Relaxed structures: P-6m2 LiPd(10-10) on Cmcm NbB(010)

10 cells of LiPd(10-10) on 11 of NbB(010), with [1-213] along [103]; the film is strained by +1.2% and −0.6% in the plane and +0.0% along its normal. The learned potential PET-MAD placed the film on the substrate, for up to three pairs of terminations. DFT then relaxed up to 6 Å on each side of the interface, with the rest of the substrate held and the rest of the film rigid, and the same atoms of each slab alone.

The interface (66 B, 50 Li, 66 Nb and 50 Pd atoms), relaxed in r2SCAN+rVV10:
232
Lattice="-9.4926 -3.2922 0 6.3284 -9.8767 0 0 0 38.4" pbc="T T F"
Nb -2.376 -9.878 7.406
Nb 0.788 -9.878 7.406
Nb 3.952 -9.878 7.406
Nb -5.54 -6.585 7.406
Nb -2.376 -6.585 7.406
Nb 0.788 -6.585 7.406
Nb 3.952 -6.585 7.406
Nb -8.705 -3.293 7.406
Nb -5.54 -3.293 7.406
Nb -2.376 -3.293 7.406
Nb 0.788 -3.293 7.406
B -3.958 -11.527 8.143
B -0.794 -11.527 8.143
B -3.958 -8.235 8.143
B -0.794 -8.235 8.143
B 2.371 -8.235 8.143
B -7.122 -4.943 8.143
B -3.958 -4.943 8.143
B -0.794 -4.943 8.143
B 2.37 -4.943 8.143
B -3.958 -1.651 8.143
B -0.794 -1.651 8.143
B -2.375 -11.524 9.127
B 0.789 -11.524 9.127
B -5.539 -8.232 9.127
B -2.375 -8.232 9.127
B 0.789 -8.232 9.127
B 3.954 -8.232 9.127
B -5.539 -4.94 9.127
B -2.375 -4.94 9.127
B 0.789 -4.94 9.127
B -2.375 -1.647 9.127
B 0.789 -1.647 9.127
Nb -3.954 -9.879 9.887
Nb -0.79 -9.879 9.887
Nb 2.374 -9.879 9.887
Nb 5.538 -9.879 9.887
Nb -7.119 -6.587 9.887
Nb -3.955 -6.587 9.887
Nb -0.79 -6.587 9.887
Nb 2.374 -6.587 9.887
Nb -7.119 -3.295 9.887
Nb -3.954 -3.295 9.887
Nb -0.79 -3.295 9.887
Nb -2.373 -11.522 11.704
Nb 0.791 -11.522 11.704
Nb -5.537 -8.23 11.704
Nb -2.373 -8.23 11.704
Nb 0.791 -8.23 11.704
Nb 3.955 -8.23 11.704
Nb -5.537 -4.938 11.704
Nb -2.373 -4.938 11.704
Nb 0.791 -4.937 11.704
Nb -2.373 -1.645 11.704
Nb 0.791 -1.645 11.704
B -3.955 -9.877 12.458
B -0.791 -9.877 12.458
B 2.373 -9.877 12.458
B 5.537 -9.877 12.458
B -7.119 -6.585 12.458
B -3.955 -6.584 12.458
B -0.791 -6.584 12.458
B 2.373 -6.584 12.458
B -7.119 -3.292 12.458
B -3.955 -3.292 12.458
B -0.791 -3.292 12.458
B -2.373 -9.877 13.484
B 0.791 -9.877 13.484
B 3.955 -9.877 13.484
B -5.537 -6.584 13.484
B -2.373 -6.584 13.484
B 0.791 -6.584 13.484
B 3.955 -6.584 13.484
B -8.702 -3.292 13.484
B -5.537 -3.292 13.484
B -2.373 -3.292 13.484
B 0.791 -3.292 13.484
Nb -3.953 -11.523 14.223
Nb -0.788 -11.521 14.223
Nb -3.95 -8.229 14.22
Nb -0.788 -8.227 14.234
Nb 2.373 -8.229 14.227
Nb -7.122 -4.939 14.222
Nb -3.957 -4.937 14.227
Nb -0.796 -4.939 14.236
Nb 2.368 -4.939 14.22
Nb -3.954 -1.646 14.226
Nb -0.792 -1.646 14.229
Nb -5.541 -6.571 16.047
Nb 3.953 -6.588 16.039
Nb -2.355 -9.878 16.072
Nb 0.801 -9.868 16.075
Nb 3.96 -9.874 16.088
Nb -2.378 -6.585 16.1
Nb 0.786 -6.586 16.108
Nb -8.695 -3.288 16.065
Nb -5.536 -3.29 16.088
Nb -2.388 -3.292 16.082
Nb 0.775 -3.298 16.083
B -3.951 -11.518 16.834
B -0.785 -11.525 16.843
B -3.948 -8.238 16.792
B -7.125 -4.932 16.849
B 2.366 -4.937 16.806
B -3.95 -1.633 16.835
B -0.783 -8.239 16.903
B 2.384 -8.212 16.897
B -3.972 -4.939 16.9
B -0.809 -4.947 16.872
B -0.792 -1.641 16.863
B -5.535 -8.228 17.683
B -2.368 -11.515 17.777
B 0.8 -11.504 17.754
B -2.354 -8.246 17.836
B 0.818 -8.217 17.846
B 3.959 -8.221 17.815
B 0.777 -4.954 17.837
B -5.553 -4.942 17.799
B -2.426 -4.942 17.834
B -2.364 -1.639 17.79
B 0.791 -1.642 17.801
Nb -3.981 -9.855 18.573
Nb -0.727 -9.945 18.643
Nb 5.586 -9.857 18.61
Nb -4.036 -6.682 18.62
Nb -7.104 -6.617 18.585
Nb 2.489 -6.484 18.649
Nb -0.848 -3.298 18.61
Nb 2.366 -9.917 18.654
Nb -0.831 -6.573 18.668
Nb -7.139 -3.263 18.659
Nb -3.972 -3.212 18.651
Pd 0.78 -8.025 20.214
Pd -5.411 -4.9 20.216
Pd -2.46 -5.09 20.254
Pd 0.725 -1.948 20.264
Pd -2.482 -11.137 20.387
Pd -2.057 -1.478 20.402
Li 0.637 -5.004 20.518
Li -2.304 -8.227 20.596
Li 3.915 -8.465 20.786
Pd -6.229 -2.296 20.801
Pd -4.71 -9.274 20.872
Pd -6.54 -7.407 20.891
Pd 1.88 -10.326 21.105
Li -3.736 -3.036 21.444
Li -0.592 -9.77 21.639
Li 6.158 -9.736 21.595
Li -4.204 -6.742 21.578
Li 2.309 -6.496 21.636
Li -1.009 -3.604 21.613
Li -7.21 -4.515 21.849
Pd -0.809 -6.647 22.08
Pd 1.302 -8.415 22.95
Pd -3.003 -5.048 22.944
Pd -3.303 -10.05 22.957
Pd 3.638 -10.083 23.006
Pd 1.59 -3.494 23.033
Pd -0.488 -1.768 23.027
Pd -1.262 -11.809 23.052
Pd -5.355 -3.566 23.1
Pd -5.6 -8.407 23.227
Li 1.172 -10.918 23.675
Li -3.056 -7.559 23.717
Li 3.744 -7.6 23.695
Li -5.495 -5.951 23.743
Li 1.341 -5.941 23.819
Li -2.858 -2.629 23.833
Li -3.621 -12.414 23.937
Li -1.033 -9.097 23.894
Li -0.697 -4.426 23.862
Li -7.772 -4.279 24.067
Pd -2.247 -10.867 25.412
Pd -4.427 -9.244 25.424
Pd 2.471 -9.232 25.359
Pd 0.262 -7.58 25.391
Pd -1.943 -5.952 25.374
Pd -4.15 -4.317 25.399
Pd 2.74 -4.296 25.449
Pd 0.537 -2.681 25.431
Pd -6.375 -2.646 25.431
Pd -1.626 -0.987 25.415
Li 0.101 -10.057 26.224
Li -2.114 -8.411 26.224
Li 4.847 -8.411 26.224
Li -4.329 -6.764 26.224
Li 2.632 -6.764 26.224
Li -6.544 -5.118 26.224
Li 0.417 -5.118 26.224
Li -8.759 -3.472 26.224
Li -1.797 -3.472 26.224
Li -4.013 -1.826 26.224
Pd -1.161 -11.702 27.795
Pd -3.376 -10.056 27.795
Pd 3.585 -10.056 27.795
Pd -5.591 -8.41 27.795
Pd 1.37 -8.41 27.795
Pd -0.845 -6.764 27.795
Pd -3.06 -5.118 27.795
Pd -5.275 -3.471 27.795
Pd 1.686 -3.471 27.795
Pd -0.529 -1.825 27.795
Li -3.533 -12.524 28.632
Li 1.213 -10.878 28.632
Li -1.002 -9.232 28.632
Li -3.217 -7.586 28.632
Li 3.744 -7.586 28.632
Li -5.432 -5.94 28.632
Li 1.53 -5.94 28.632
Li -7.647 -4.294 28.632
Li -0.685 -4.294 28.632
Li -2.9 -2.648 28.632
Pd -2.269 -10.878 30.152
Pd -4.484 -9.232 30.152
Pd 2.478 -9.232 30.152
Pd -6.699 -7.586 30.152
Pd 0.263 -7.586 30.152
Pd -1.952 -5.939 30.152
Pd -4.167 -4.293 30.152
Pd -6.382 -2.647 30.152
Pd 0.579 -2.647 30.152
Pd -1.636 -1.001 30.152
Li 0.103 -10.053 31.101
Li -2.112 -8.407 31.101
Li 4.85 -8.407 31.101
Li -4.326 -6.761 31.101
Li 2.635 -6.761 31.101
Li -6.542 -5.115 31.101
Li 0.42 -5.115 31.101
Li -8.756 -3.469 31.101
Li -1.795 -3.469 31.101
Li -4.01 -1.823 31.101

The strained slab of P-6m2 LiPd(10-10) alone (50 Li and 50 Pd atoms), relaxed in r2SCAN+rVV10:
100
Lattice="-9.4926 -3.2922 0 6.3284 -9.8767 0 0 0 24" pbc="T T F"
Pd -2.281 -10.873 6.872
Pd -4.497 -9.228 6.871
Pd 2.464 -9.227 6.87
Pd -6.713 -7.581 6.87
Pd 0.25 -7.581 6.87
Pd -1.965 -5.933 6.87
Pd -4.181 -4.288 6.87
Pd -6.395 -2.643 6.87
Pd 0.566 -2.644 6.869
Pd -1.65 -0.997 6.869
Li 0.092 -10.051 7.221
Li -2.124 -8.404 7.196
Li 4.837 -8.406 7.214
Li -4.339 -6.759 7.202
Li 2.62 -6.758 7.213
Li -6.553 -5.114 7.224
Li 0.407 -5.113 7.219
Li -8.768 -3.468 7.213
Li -1.808 -3.465 7.219
Li -4.023 -1.82 7.221
Pd -1.174 -11.697 9.159
Pd -3.39 -10.051 9.159
Pd 3.572 -10.05 9.158
Pd -5.605 -8.405 9.158
Pd 1.357 -8.404 9.158
Pd -0.857 -6.757 9.158
Pd -3.073 -5.112 9.158
Pd -5.288 -3.466 9.159
Pd 1.673 -3.466 9.159
Pd -0.542 -1.82 9.158
Li -3.547 -12.521 9.765
Li 1.2 -10.873 9.768
Li -1.018 -9.228 9.754
Li -3.231 -7.583 9.759
Li 3.731 -7.582 9.764
Li -5.444 -5.937 9.764
Li 1.515 -5.936 9.767
Li -7.661 -4.291 9.765
Li -0.699 -4.291 9.766
Li -2.914 -2.644 9.768
Pd -2.281 -10.873 11.468
Pd -4.496 -9.226 11.468
Pd 2.466 -9.226 11.469
Pd -6.711 -7.58 11.469
Pd 0.25 -7.58 11.468
Pd -1.964 -5.934 11.468
Pd -4.179 -4.288 11.469
Pd -6.394 -2.643 11.469
Pd 0.567 -2.642 11.469
Pd -1.648 -0.996 11.469
Li 0.092 -10.049 12.253
Li -2.123 -8.403 12.253
Li 4.838 -8.403 12.253
Li -4.338 -6.757 12.253
Li 2.623 -6.757 12.253
Li -6.553 -5.111 12.253
Li 0.408 -5.111 12.253
Li -8.768 -3.465 12.253
Li -1.807 -3.465 12.253
Li -4.022 -1.819 12.253
Pd -1.171 -11.695 13.823
Pd -3.386 -10.049 13.823
Pd 3.576 -10.049 13.823
Pd -5.6 -8.403 13.823
Pd 1.361 -8.403 13.823
Pd -0.854 -6.756 13.823
Pd -3.069 -5.11 13.823
Pd -5.284 -3.464 13.823
Pd 1.677 -3.464 13.823
Pd -0.538 -1.818 13.823
Li -3.542 -12.517 14.66
Li 1.204 -10.871 14.66
Li -1.011 -9.225 14.66
Li -3.226 -7.579 14.66
Li 3.735 -7.579 14.66
Li -5.441 -5.933 14.66
Li 1.52 -5.933 14.66
Li -7.656 -4.287 14.66
Li -0.694 -4.287 14.66
Li -2.909 -2.64 14.66
Pd -2.278 -10.87 16.181
Pd -4.493 -9.224 16.181
Pd 2.468 -9.224 16.181
Pd -6.708 -7.578 16.181
Pd 0.253 -7.578 16.181
Pd -1.961 -5.932 16.181
Pd -4.176 -4.286 16.181
Pd -6.391 -2.64 16.181
Pd 0.57 -2.64 16.181
Pd -1.645 -0.994 16.181
Li 0.094 -10.046 17.13
Li -2.121 -8.4 17.13
Li 4.84 -8.4 17.13
Li -4.336 -6.754 17.13
Li 2.626 -6.754 17.13
Li -6.551 -5.108 17.13
Li 0.411 -5.108 17.13
Li -8.766 -3.462 17.13
Li -1.804 -3.462 17.13
Li -4.019 -1.816 17.13
